Relaxed structures from a DFT study of the reaction POF3* → PF3* + O* on Ir(111) precovered with 2.9 PF3 per nm²

They can include metastable forms and reference structures, such as a clean host or a free molecule. Learned potentials proposed many of the starting structures, and made any amorphous part.

A slab (F9Ir96P3), relaxed in rev-vdW-DF2 with the first 64 atoms held:
108
Lattice="10.9144 0 0 -5.4572 9.4522 0 0 0 27.5" pbc="T T F"
Ir 1.364 0.788 6
Ir 4.093 0.788 6
Ir 6.822 0.788 6
Ir 9.55 0.788 6
Ir 0 3.151 6
Ir 2.729 3.151 6
Ir 5.457 3.151 6
Ir 8.186 3.151 6
Ir -1.364 5.514 6
Ir 1.364 5.514 6
Ir 4.093 5.514 6
Ir 6.822 5.514 6
Ir -2.729 7.877 6
Ir 0 7.877 6
Ir 2.729 7.877 6
Ir 5.457 7.877 6
Ir 0 0 8.228
Ir 2.729 0 8.228
Ir 5.457 0 8.228
Ir 8.186 0 8.228
Ir -1.364 2.363 8.228
Ir 1.364 2.363 8.228
Ir 4.093 2.363 8.228
Ir 6.822 2.363 8.228
Ir -2.729 4.726 8.228
Ir 0 4.726 8.228
Ir 2.729 4.726 8.228
Ir 5.457 4.726 8.228
Ir -4.093 7.089 8.228
Ir -1.364 7.089 8.228
Ir 1.364 7.089 8.228
Ir 4.093 7.089 8.228
Ir 0 1.575 10.456
Ir 2.729 1.575 10.456
Ir 5.457 1.575 10.456
Ir 8.186 1.575 10.456
Ir -1.364 3.938 10.456
Ir 1.364 3.938 10.456
Ir 4.093 3.938 10.456
Ir 6.822 3.938 10.456
Ir -2.729 6.301 10.456
Ir 0 6.301 10.456
Ir 2.729 6.301 10.456
Ir 5.457 6.301 10.456
Ir -4.093 8.665 10.456
Ir -1.364 8.665 10.456
Ir 1.364 8.665 10.456
Ir 4.093 8.665 10.456
Ir 1.364 0.788 12.684
Ir 4.093 0.788 12.684
Ir 6.822 0.788 12.684
Ir 9.55 0.788 12.684
Ir 0 3.151 12.684
Ir 2.729 3.151 12.684
Ir 5.457 3.151 12.684
Ir 8.186 3.151 12.684
Ir -1.364 5.514 12.684
Ir 1.364 5.514 12.684
Ir 4.093 5.514 12.684
Ir 6.822 5.514 12.684
Ir -2.729 7.877 12.684
Ir 0 7.877 12.684
Ir 2.729 7.877 12.684
Ir 5.457 7.877 12.684
Ir 4.096 2.349 14.897
Ir -1.36 2.368 14.916
Ir 1.362 2.356 14.887
Ir 6.835 2.355 14.888
Ir -2.713 4.723 14.912
Ir -0.006 4.72 14.913
Ir 2.723 4.729 14.899
Ir 5.471 4.73 14.896
Ir -4.085 7.1 14.914
Ir -1.358 7.085 14.887
Ir 1.366 7.098 14.912
Ir 4.098 7.095 14.887
Ir -5.448 9.447 14.916
Ir -2.734 9.439 14.914
Ir 0.01 9.441 14.913
Ir 2.727 9.446 14.916
Ir 0.024 1.568 17.068
Ir 2.744 1.591 17.069
Ir 5.46 1.589 17.073
Ir 8.185 1.579 17.067
Ir 1.403 3.929 17.073
Ir 4.109 3.929 17.075
Ir 6.809 3.929 17.068
Ir -2.708 6.292 17.069
Ir 0.005 6.302 17.071
Ir 2.756 6.271 17.069
Ir 5.451 6.281 17.074
Ir 4.105 8.648 17.068
Ir -1.352 8.652 17.069
Ir -1.349 3.929 17.304
Ir -4.079 8.654 17.303
Ir 1.378 8.657 17.303
P -1.344 3.926 19.458
P -4.08 8.652 19.458
P 1.381 8.659 19.458
F 2.084 0.372 20.228
F 7.543 0.386 20.223
F -0.68 2.723 20.222
F 8.204 3.953 20.232
F -0.63 5.097 20.225
F -3.417 7.45 20.223
F 2.049 7.464 20.227
F 0.011 8.68 20.228
F 5.463 8.675 20.226
